Relaxed surfaces of ErPtGa5 (P4/mmm)

Miller indices refer to the conventional cell with roughly a = 4.3 Å, c = 6.9 Å. A slab's termination, or an adsorbate's site, needn't be the most stable one. Unless it was free, the lattice is the bulk crystal's, which may come from another functional.

A (112) slab (5 Er, 25 Ga and 5 Pt atoms), relaxed in r2SCAN:
35
Lattice="6.1224 0 0 0 9.1206 0 0 0 24.764" pbc="T T F"
Ga 1.453 2.38 7.483
Ga 4.669 2.38 7.483
Ga 3.061 5.057 7.785
Ga 1.544 7.555 7.813
Ga 4.578 7.555 7.813
Er 0 4.958 7.931
Pt 3.061 0.484 7.981
Ga 1.463 0.394 9.858
Ga 4.66 0.394 9.858
Ga 0 2.944 10.12
Er 3.061 2.903 10.175
Pt 0 7.456 10.15
Ga 1.612 5.5 10.255
Ga 4.51 5.5 10.255
Ga 1.516 7.486 12.182
Ga 4.607 7.486 12.182
Er 0 0.901 12.382
Ga 3.061 0.901 12.382
Pt 3.061 5.461 12.382
Ga 1.516 3.437 12.582
Ga 4.607 3.437 12.582
Ga 1.612 5.423 14.509
Ga 4.51 5.423 14.509
Pt 0 3.466 14.614
Ga 0 7.978 14.644
Er 3.061 8.02 14.589
Ga 1.463 1.408 14.906
Ga 4.66 1.408 14.906
Pt 3.061 1.318 16.783
Er 0 5.965 16.833
Ga 1.544 3.368 16.951
Ga 4.578 3.368 16.951
Ga 3.061 5.865 16.979
Ga 1.453 8.542 17.281
Ga 4.669 8.542 17.281

A (100) slab (4 Er, 20 Ga and 4 Pt atoms), relaxed in r2SCAN with the first 14 atoms held:
28
Lattice="4.3292 0 0 0 6.7603 0 0 0 30.4322" pbc="T T F"
Ga 2.165 0 11.969
Ga 0 1.994 11.969
Ga 0 4.766 11.969
Er 0 0 14.134
Ga 2.165 1.994 14.134
Pt 0 3.38 14.134
Ga 2.165 4.766 14.134
Ga 2.165 0 16.298
Ga 0 1.994 16.298
Ga 0 4.766 16.298
Er 0 0 18.463
Ga 2.165 1.994 18.463
Pt 0 3.38 18.463
Ga 2.165 4.766 18.463
Ga 0 2.013 7.441
Ga 0 4.747 7.441
Ga 2.165 0 7.622
Ga 2.165 2.008 9.647
Ga 2.165 4.752 9.647
Pt 0 3.38 9.821
Er 0 0 9.907
Ga 2.165 0 20.649
Ga 0 1.995 20.625
Ga 0 4.765 20.625
Er 0 0 22.704
Pt 0 3.38 22.686
Ga 2.165 2.048 22.984
Ga 2.165 4.712 22.984

A (101) slab (8 Er, 40 Ga and 8 Pt atoms), relaxed in r2SCAN:
56
Lattice="4.3292 0 0 0 16.0553 0 0 0 29.8628" pbc="T T F"
Er 0 16.008 7.877
Ga 0 5.165 8.225
Ga 0 13.082 8.215
Ga 2.165 1.83 8.439
Ga 2.165 9.578 8.903
Pt 0 2.822 9.42
Ga 2.165 6.866 9.359
Pt 0 10.842 9.479
Ga 2.165 14.827 9.488
Ga 2.165 4.055 10.049
Ga 2.165 12.101 10.021
Ga 0 8.418 10.332
Ga 0 0.518 10.582
Er 0 5.663 11.386
Er 0 13.675 11.373
Ga 0 2.842 11.985
Ga 0 10.8 11.98
Ga 2.165 7.443 12.251
Ga 2.165 15.418 12.331
Pt 0 0.53 13.125
Ga 2.165 4.52 13.104
Pt 0 8.529 13.114
Ga 2.165 12.516 13.111
Ga 2.165 1.679 13.876
Ga 2.165 9.666 13.857
Ga 0 6.218 14.194
Ga 0 14.237 14.183
Er 0 3.371 14.942
Er 0 11.373 14.921
Ga 0 0.507 15.68
Ga 0 8.527 15.669
Ga 2.165 5.079 16.005
Ga 2.165 13.066 15.987
Pt 0 6.216 16.749
Pt 0 14.214 16.738
Ga 2.165 2.228 16.752
Ga 2.165 10.224 16.759
Ga 2.165 15.382 17.532
Ga 2.165 7.301 17.612
Ga 0 3.944 17.883
Ga 0 11.902 17.878
Er 0 1.069 18.489
Er 0 9.081 18.477
Ga 0 14.226 19.281
Ga 0 6.326 19.531
Ga 2.165 2.644 19.842
Ga 2.165 10.69 19.814
Pt 0 3.902 20.384
Pt 0 11.922 20.443
Ga 2.165 15.972 20.375
Ga 2.165 7.879 20.504
Ga 2.165 5.166 20.96
Ga 2.165 12.914 21.424
Ga 0 1.662 21.648
Ga 0 9.579 21.638
Er 0 14.792 21.986

A (102) slab (8 Er, 40 Ga and 8 Pt atoms), relaxed in r2SCAN:
56
Lattice="8.6584 0 0 0 10.9849 0 0 0 25.9369" pbc="T T F"
Ga 2.165 9.388 7.844
Ga 2.165 1.106 8.291
Ga 6.494 1.143 8.303
Ga 4.362 4.663 8.519
Ga 8.625 4.663 8.519
Ga 4.368 10.54 8.924
Ga 8.619 10.54 8.924
Er 0.128 7.553 9.005
Er 4.201 7.553 9.005
Pt 4.332 2.198 9.095
Pt 8.656 2.198 9.095
Ga 2.165 3.221 9.927
Ga 6.494 3.208 10.025
Ga 6.494 5.907 10.273
Ga 6.494 8.88 10.281
Ga 2.165 5.87 10.396
Ga 2.165 8.888 10.527
Ga 0.025 1.147 11.336
Ga 4.304 1.147 11.336
Pt 4.356 9.578 11.606
Pt 8.632 9.578 11.606
Er 0.011 4.122 11.767
Er 4.318 4.122 11.767
Ga 4.375 7.065 11.868
Ga 8.613 7.065 11.868
Ga 2.165 10.432 12.695
Ga 6.494 10.387 12.687
Ga 6.494 2.46 12.936
Ga 2.165 2.449 13.001
Ga 2.165 5.506 13.25
Ga 6.494 5.462 13.242
Ga 0.046 8.828 14.069
Ga 4.283 8.828 14.069
Er 4.34 0.786 14.17
Er 8.648 0.786 14.17
Pt 0.026 6.315 14.331
Pt 4.303 6.315 14.331
Ga 4.354 3.761 14.601
Ga 8.633 3.761 14.601
Ga 6.494 7.006 15.41
Ga 6.494 10.024 15.541
Ga 2.165 7.013 15.656
Ga 2.165 9.987 15.664
Ga 2.165 1.7 15.912
Ga 6.494 1.688 16.01
Pt 0.003 2.71 16.842
Pt 4.326 2.71 16.842
Er 4.458 8.34 16.932
Er 8.53 8.34 16.932
Ga 0.039 5.354 17.013
Ga 4.29 5.354 17.013
Ga 0.033 0.246 17.417
Ga 4.296 0.246 17.417
Ga 2.165 3.765 17.634
Ga 6.494 3.803 17.646
Ga 6.494 6.505 18.093
